Relaxed structures from a DFT study of CHCHCHCHCHCHCC adsorbed on Cu(111)

They can include metastable forms and reference structures, such as a clean host or a free molecule. Learned potentials proposed many of the starting structures, and made any amorphous part.

A slab (C8Cu64H6), relaxed in rev-vdW-DF2 with the first 32 atoms held:
78
Lattice="10.2041 0 0 -5.102 8.837 0 0 0 22.5" pbc="T T F"
Cu 1.276 0.736 6
Cu 3.826 0.736 6
Cu 6.378 0.736 6
Cu 8.929 0.736 6
Cu 0 2.946 6
Cu 2.551 2.946 6
Cu 5.102 2.946 6
Cu 7.653 2.946 6
Cu -1.276 5.155 6
Cu 1.275 5.155 6
Cu 3.826 5.155 6
Cu 6.378 5.155 6
Cu -2.551 7.364 6
Cu 0 7.364 6
Cu 2.551 7.364 6
Cu 5.102 7.364 6
Cu 0 0 8.083
Cu 2.551 0 8.083
Cu 5.102 0 8.083
Cu 7.653 0 8.083
Cu -1.276 2.209 8.083
Cu 1.275 2.209 8.083
Cu 3.826 2.209 8.083
Cu 6.378 2.209 8.083
Cu -2.551 4.418 8.083
Cu 0 4.418 8.083
Cu 2.551 4.418 8.083
Cu 5.102 4.418 8.083
Cu -3.827 6.628 8.083
Cu -1.276 6.628 8.083
Cu 1.276 6.628 8.083
Cu 3.826 6.628 8.083
Cu -0.033 1.485 10.126
Cu 2.525 1.486 10.114
Cu 5.079 1.49 10.124
Cu 7.627 1.485 10.115
Cu 1.242 3.708 10.137
Cu -0.026 5.915 10.137
Cu -3.86 8.115 10.129
Cu -1.304 3.715 10.162
Cu 3.803 3.722 10.157
Cu 6.349 3.725 10.171
Cu -2.57 5.894 10.172
Cu 2.534 5.921 10.217
Cu 5.073 5.913 10.205
Cu -1.307 8.105 10.152
Cu 1.262 8.105 10.169
Cu 3.808 8.094 10.205
Cu 1.241 0.804 12.171
Cu 3.779 0.792 12.17
Cu 6.336 0.8 12.171
Cu 8.89 0.799 12.183
Cu -0.049 2.924 12.195
Cu 2.497 2.93 12.16
Cu 5.057 2.943 12.188
Cu 7.613 2.942 12.181
Cu 1.212 5.105 12.185
Cu -2.598 7.42 12.178
Cu -0.077 7.455 12.206
Cu -1.32 5.12 12.293
Cu 3.76 5.126 12.289
Cu 6.37 5.136 12.281
Cu 2.542 7.459 12.331
Cu 5.107 7.466 12.304
C -0.178 5.868 13.638
C 6.247 6.712 13.754
C 0.728 6.618 14.122
H -3.026 7.167 14.166
C 4.683 4.825 14.431
C 3.403 5.418 14.419
C 5.949 5.526 14.437
H 2.553 4.743 14.567
C 3.132 6.819 14.578
C 1.842 7.36 14.563
H 4.716 3.768 14.716
H 3.961 7.48 14.841
H 1.685 8.384 14.913
H 6.708 5.093 15.106

A slab (C8Cu64H6), relaxed in rev-vdW-DF2 with the first 32 atoms held:
78
Lattice="10.2041 0 0 -5.102 8.837 0 0 0 22.5" pbc="T T F"
Cu 1.276 0.736 6
Cu 3.826 0.736 6
Cu 6.378 0.736 6
Cu 8.929 0.736 6
Cu 0 2.946 6
Cu 2.551 2.946 6
Cu 5.102 2.946 6
Cu 7.653 2.946 6
Cu -1.276 5.155 6
Cu 1.275 5.155 6
Cu 3.826 5.155 6
Cu 6.378 5.155 6
Cu -2.551 7.364 6
Cu 0 7.364 6
Cu 2.551 7.364 6
Cu 5.102 7.364 6
Cu 0 0 8.083
Cu 2.551 0 8.083
Cu 5.102 0 8.083
Cu 7.653 0 8.083
Cu -1.276 2.209 8.083
Cu 1.275 2.209 8.083
Cu 3.826 2.209 8.083
Cu 6.378 2.209 8.083
Cu -2.551 4.418 8.083
Cu 0 4.418 8.083
Cu 2.551 4.418 8.083
Cu 5.102 4.418 8.083
Cu -3.827 6.628 8.083
Cu -1.276 6.628 8.083
Cu 1.276 6.628 8.083
Cu 3.826 6.628 8.083
Cu -0.022 1.482 10.124
Cu 5.058 1.476 10.136
Cu 7.626 1.493 10.125
Cu -1.312 3.709 10.121
Cu 6.356 3.71 10.12
Cu -1.323 8.116 10.137
Cu 2.538 1.485 10.158
Cu 1.263 3.698 10.193
Cu 3.787 3.701 10.171
Cu -2.584 5.942 10.172
Cu -0.017 5.897 10.169
Cu 2.516 5.896 10.174
Cu 5.076 5.914 10.152
Cu -3.866 8.087 10.221
Cu 1.256 8.106 10.159
Cu 3.807 8.1 10.166
Cu 1.177 0.778 12.149
Cu 5.126 2.968 12.141
Cu 3.868 0.754 12.228
Cu 6.373 0.789 12.169
Cu 8.873 0.787 12.182
Cu -0.105 2.962 12.154
Cu 7.611 2.973 12.212
Cu 3.826 5.106 12.198
Cu -1.344 5.155 12.184
Cu 6.369 5.169 12.185
Cu -0.053 7.389 12.183
Cu 2.467 7.427 12.232
Cu 2.518 2.918 12.259
Cu 1.172 5.15 12.305
Cu -2.603 7.393 12.393
Cu 5.077 7.409 12.373
C 3.847 6.642 13.637
C -1.568 8.223 13.858
C 2.833 6.017 14.102
H 1.397 1.239 14.252
C 2.425 1.646 14.263
H -0.77 7.618 14.332
C 3.5 0.68 14.397
C 2.595 3.034 14.47
H 3.618 3.405 14.606
C 1.536 3.971 14.64
C 1.682 5.37 14.591
H 0.536 3.587 14.872
H 4.328 1.004 15.045
H 0.877 5.993 14.993

A slab (C8Cu64H6), relaxed in rev-vdW-DF2 with the first 32 atoms held:
78
Lattice="10.2041 0 0 -5.102 8.837 0 0 0 22.5" pbc="T T F"
Cu 1.276 0.736 6
Cu 3.826 0.736 6
Cu 6.378 0.736 6
Cu 8.929 0.736 6
Cu 0 2.946 6
Cu 2.551 2.946 6
Cu 5.102 2.946 6
Cu 7.653 2.946 6
Cu -1.276 5.155 6
Cu 1.275 5.155 6
Cu 3.826 5.155 6
Cu 6.378 5.155 6
Cu -2.551 7.364 6
Cu 0 7.364 6
Cu 2.551 7.364 6
Cu 5.102 7.364 6
Cu 0 0 8.083
Cu 2.551 0 8.083
Cu 5.102 0 8.083
Cu 7.653 0 8.083
Cu -1.276 2.209 8.083
Cu 1.275 2.209 8.083
Cu 3.826 2.209 8.083
Cu 6.378 2.209 8.083
Cu -2.551 4.418 8.083
Cu 0 4.418 8.083
Cu 2.551 4.418 8.083
Cu 5.102 4.418 8.083
Cu -3.827 6.628 8.083
Cu -1.276 6.628 8.083
Cu 1.276 6.628 8.083
Cu 3.826 6.628 8.083
Cu 2.52 1.476 10.126
Cu 5.074 1.491 10.14
Cu 7.625 1.484 10.132
Cu 1.234 3.694 10.134
Cu -0.032 5.911 10.124
Cu -1.326 8.106 10.141
Cu 1.256 8.115 10.134
Cu -0.043 1.521 10.191
Cu -1.297 3.701 10.152
Cu 3.802 3.711 10.15
Cu 6.35 3.73 10.17
Cu -2.574 5.896 10.178
Cu 2.545 5.902 10.174
Cu 5.069 5.911 10.214
Cu -3.871 8.11 10.153
Cu 3.832 8.105 10.171
Cu 2.496 2.906 12.134
Cu 1.266 5.199 12.138
Cu 6.331 0.748 12.211
Cu 1.221 0.786 12.185
Cu 3.78 0.756 12.198
Cu 8.874 0.762 12.209
Cu 5.067 2.933 12.185
Cu 7.601 2.92 12.165
Cu -1.306 5.174 12.25
Cu -2.582 7.409 12.208
Cu -0.046 7.421 12.159
Cu 2.51 7.416 12.191
Cu 3.762 5.114 12.299
Cu 6.391 5.165 12.285
Cu -0.077 2.957 12.381
Cu 5.033 7.418 12.353
C 0.002 4.505 13.644
C 6.063 6.666 13.851
C 4.864 4.472 14.327
H -3.313 7.261 14.29
H 5.126 3.408 14.45
C 5.972 5.402 14.441
H 2.838 3.868 14.468
C 3.488 4.753 14.491
C 0.651 5.2 14.483
H 6.79 5.057 15.094
C 2.889 5.918 15.054
C 1.513 6.035 15.192
H 3.535 6.718 15.427
H 1.094 6.864 15.769

A slab (C8Cu64H6), relaxed in rev-vdW-DF2 with the first 32 atoms held:
78
Lattice="10.2041 0 0 -5.102 8.837 0 0 0 22.5" pbc="T T F"
Cu 1.276 0.736 6
Cu 3.826 0.736 6
Cu 6.378 0.736 6
Cu 8.929 0.736 6
Cu 0 2.946 6
Cu 2.551 2.946 6
Cu 5.102 2.946 6
Cu 7.653 2.946 6
Cu -1.276 5.155 6
Cu 1.275 5.155 6
Cu 3.826 5.155 6
Cu 6.378 5.155 6
Cu -2.551 7.364 6
Cu 0 7.364 6
Cu 2.551 7.364 6
Cu 5.102 7.364 6
Cu 0 0 8.083
Cu 2.551 0 8.083
Cu 5.102 0 8.083
Cu 7.653 0 8.083
Cu -1.276 2.209 8.083
Cu 1.275 2.209 8.083
Cu 3.826 2.209 8.083
Cu 6.378 2.209 8.083
Cu -2.551 4.418 8.083
Cu 0 4.418 8.083
Cu 2.551 4.418 8.083
Cu 5.102 4.418 8.083
Cu -3.827 6.628 8.083
Cu -1.276 6.628 8.083
Cu 1.276 6.628 8.083
Cu 3.826 6.628 8.083
Cu -0.034 1.483 10.124
Cu -1.316 3.69 10.126
Cu 1.242 3.707 10.127
Cu 3.806 3.688 10.149
Cu -2.588 5.904 10.13
Cu 2.523 5.914 10.13
Cu -3.862 8.113 10.134
Cu 3.789 8.113 10.138
Cu 2.538 1.47 10.169
Cu 5.074 1.477 10.167
Cu 7.608 1.499 10.186
Cu 6.344 3.694 10.172
Cu -0.033 5.929 10.168
Cu 5.102 5.89 10.187
Cu -1.281 8.125 10.199
Cu 1.235 8.132 10.193
Cu -1.296 5.188 12.127
Cu 1.198 0.749 12.205
Cu 8.903 0.745 12.195
Cu -0.023 2.937 12.154
Cu 2.467 2.979 12.194
Cu 4.99 2.951 12.204
Cu 1.274 5.165 12.191
Cu 3.774 5.171 12.208
Cu -2.643 7.395 12.15
Cu 2.533 7.381 12.192
Cu 5.046 7.38 12.219
Cu 3.72 0.765 12.305
Cu 6.382 0.788 12.299
Cu 7.62 2.965 12.264
Cu 6.284 5.167 12.342
Cu -0.043 7.339 12.322
C -2.575 4.516 13.615
C 5.212 1.33 13.786
H 5.19 2.342 14.245
C -1.545 4.734 14.333
C 4.312 0.459 14.407
C -0.733 7.84 14.381
C 0.477 7.124 14.551
H 1.388 7.727 14.619
H -1.654 7.321 14.674
H 3.562 0.861 15.107
C -0.384 4.791 15.099
C 0.578 5.787 15.057
H 1.527 5.557 15.55
H -0.17 3.908 15.713

A slab (C8Cu64H6), relaxed in rev-vdW-DF2 with the first 32 atoms held:
78
Lattice="10.2041 0 0 -5.102 8.837 0 0 0 22.5" pbc="T T F"
Cu 1.276 0.736 6
Cu 3.826 0.736 6
Cu 6.378 0.736 6
Cu 8.929 0.736 6
Cu 0 2.946 6
Cu 2.551 2.946 6
Cu 5.102 2.946 6
Cu 7.653 2.946 6
Cu -1.276 5.155 6
Cu 1.275 5.155 6
Cu 3.826 5.155 6
Cu 6.378 5.155 6
Cu -2.551 7.364 6
Cu 0 7.364 6
Cu 2.551 7.364 6
Cu 5.102 7.364 6
Cu 0 0 8.083
Cu 2.551 0 8.083
Cu 5.102 0 8.083
Cu 7.653 0 8.083
Cu -1.276 2.209 8.083
Cu 1.275 2.209 8.083
Cu 3.826 2.209 8.083
Cu 6.378 2.209 8.083
Cu -2.551 4.418 8.083
Cu 0 4.418 8.083
Cu 2.551 4.418 8.083
Cu 5.102 4.418 8.083
Cu -3.827 6.628 8.083
Cu -1.276 6.628 8.083
Cu 1.276 6.628 8.083
Cu 3.826 6.628 8.083
Cu 5.069 1.492 10.134
Cu 1.246 3.696 10.147
Cu 3.8 3.695 10.128
Cu 6.345 3.699 10.132
Cu -0.031 5.908 10.149
Cu 5.071 5.926 10.133
Cu -0.026 1.485 10.151
Cu 2.507 1.471 10.159
Cu 7.636 1.479 10.156
Cu -1.303 3.716 10.17
Cu -2.57 5.909 10.16
Cu 2.517 5.915 10.161
Cu -3.857 8.143 10.171
Cu -1.288 8.103 10.17
Cu 1.237 8.095 10.201
Cu 3.793 8.136 10.166
Cu 3.804 0.753 12.207
Cu 6.306 0.764 12.185
Cu -0.052 2.97 12.178
Cu 2.567 2.969 12.166
Cu 5.066 2.962 12.215
Cu 7.563 2.99 12.179
Cu 3.811 5.149 12.174
Cu 1.272 5.153 12.195
Cu 6.324 5.172 12.194
Cu -2.619 7.416 12.203
Cu 2.558 7.389 12.243
Cu 5.077 7.362 12.19
Cu 8.852 0.816 12.258
Cu -1.375 5.187 12.303
Cu -0.063 7.374 12.324
Cu 1.275 0.796 12.356
C -0.114 5.804 13.661
C 0.085 1.438 13.798
H 0.106 2.468 14.219
C 9.287 0.669 14.411
H 5.104 7.54 14.384
C 4.131 8.064 14.419
C 0.738 5.494 14.544
C 2.991 7.323 14.752
H 2.028 7.85 14.777
H 8.541 1.169 15.047
C 3.006 5.981 15.218
C 1.883 5.173 15.268
H 3.958 5.56 15.559
H 1.942 4.191 15.749
